Relaxed structures: La8Si5As

One point defect at a time was put into La8Si5As: Si vacancy (site 1 of 2); As-on-Si antisite (site 1 of 2); B interstitial. The perfect cell has 28 atoms. Its lattice was held, and the atoms relaxed.

A neutral Si vacancy (site 1 of 2) in La8Si5As (I-4), 28-atom cell, relaxed in r2SCAN:
{"group": "P-4", "cell": {"a": 9.326, "c": 9.319}, "sites": [["As", "2g", 0, 0.5, 0.7442], ["La", "4h", 0.0684, 0.3203, 0.0525], ["La", "4h", 0.0765, 0.1849, 0.6795], ["La", "4h", 0.182, 0.5619, 0.4359], ["La", "4h", 0.3158, 0.5684, 0.8063], ["Si", "1d", 0.5, 0.5, 0.5], ["Si", "4h", 0.1246, 0.2441, 0.3664], ["Si", "4h", 0.2465, 0.6269, 0.1214]]}

A neutral Si vacancy (site 1 of 2) in La8Si5As (I-4), 28-atom cell, relaxed in PBEsol:
{"group": "P-4", "cell": {"a": 9.148, "c": 9.138}, "sites": [["As", "2g", 0, 0.5, 0.7453], ["La", "4h", 0.0721, 0.3237, 0.0501], ["La", "4h", 0.0795, 0.1831, 0.6834], ["La", "4h", 0.1787, 0.5658, 0.4406], ["La", "4h", 0.3184, 0.5703, 0.804], ["Si", "1d", 0.5, 0.5, 0.5], ["Si", "4h", 0.1256, 0.2436, 0.367], ["Si", "4h", 0.2459, 0.6244, 0.1223]]}

A neutral As-on-Si antisite (site 1 of 2) in La8Si5As (I-4), 28-atom cell, relaxed in r2SCAN:
{"group": "P-4", "cell": {"a": 9.326, "c": 9.319}, "sites": [["As", "1a", 0, 0, 0], ["As", "2g", 0, 0.5, 0.7496], ["La", "4h", 0.0683, 0.3161, 0.0603], ["La", "4h", 0.0687, 0.1835, 0.6893], ["La", "4h", 0.1835, 0.5657, 0.4399], ["La", "4h", 0.3174, 0.5674, 0.8084], ["Si", "1d", 0.5, 0.5, 0.5], ["Si", "4h", 0.1256, 0.2479, 0.3741], ["Si", "4h", 0.2489, 0.6256, 0.124]]}

A neutral As-on-Si antisite (site 1 of 2) in La8Si5As (I-4), 28-atom cell, relaxed in PBEsol:
{"group": "P-4", "cell": {"a": 9.148, "c": 9.138}, "sites": [["As", "1a", 0, 0, 0], ["As", "2g", 0, 0.5, 0.7502], ["La", "4h", 0.0707, 0.3189, 0.0571], ["La", "4h", 0.071, 0.1811, 0.6931], ["La", "4h", 0.1799, 0.5686, 0.4436], ["La", "4h", 0.3201, 0.5702, 0.8055], ["Si", "1d", 0.5, 0.5, 0.5], ["Si", "4h", 0.1257, 0.2482, 0.3744], ["Si", "4h", 0.249, 0.6255, 0.1243]]}

A neutral B interstitial in La8Si5As (I-4), 28-atom cell, relaxed in r2SCAN:
29
Lattice="0 0 -9.3193 9.3262 0 0 0 -9.3262 0" pbc="T T T"
La 8.666 -6.332 -8.874
La 0.632 -2.922 -8.623
Si 2.294 -5.641 -8.161
Si 6.998 -3.477 -8.178
La 5.258 -6.34 -7.556
La 4.071 -2.913 -7.54
As 4.743 -9.308 -7.026
La 1.784 -8.533 -6.778
La 7.797 -0.602 -6.263
Si 8.047 -6.933 -5.928
Si 1.218 -2.122 -5.665
La 1.657 -5.193 -5.221
La 7.518 -4.06 -5.221
Si 4.605 -4.678 -4.652
B 1.112 -0.395 -4.598
La 5.311 -7.615 -4.143
La 3.906 -1.699 -4.122
Si 2.342 -8.334 -3.72
Si 6.88 -1.241 -3.424
La 8.756 -7.827 -3.095
La 0.444 -1.863 -2.582
As 9.247 -4.849 -2.415
La 2.894 -5.329 -1.797
La 6.294 -4.028 -1.812
Si 5.716 -6.996 -1.186
Si 3.425 -2.391 -1.15
La 2.972 -8.789 -0.66
La 6.368 -0.578 -0.499
Si 0.005 -9.285 -0.04

A neutral B interstitial in La8Si5As (I-4), 28-atom cell, relaxed in PBEsol:
29
Lattice="0 0 -9.1375 9.148 0 0 0 -9.148 0" pbc="T T T"
La 8.479 -6.182 -8.707
La 0.636 -2.904 -8.503
Si 2.266 -5.547 -8.022
Si 6.86 -3.404 -8.01
La 5.191 -6.193 -7.396
La 3.963 -2.877 -7.368
As 4.649 -9.124 -6.873
La 1.749 -8.337 -6.676
La 7.643 -0.612 -6.197
Si 7.922 -6.803 -5.792
Si 1.18 -2.1 -5.557
La 1.591 -5.118 -5.105
La 7.418 -3.951 -5.083
Si 4.517 -4.586 -4.576
B 1.083 -0.377 -4.511
La 5.241 -7.494 -4.088
La 3.84 -1.64 -4.085
Si 2.28 -8.145 -3.624
Si 6.768 -1.212 -3.37
La 8.54 -7.668 -2.973
La 0.465 -1.826 -2.496
As 9.063 -4.745 -2.339
La 2.858 -5.276 -1.818
La 6.146 -3.937 -1.797
Si 5.638 -6.877 -1.172
Si 3.366 -2.346 -1.143
La 2.927 -8.594 -0.598
La 6.196 -0.607 -0.481
Si 9.129 -9.11 -0.017
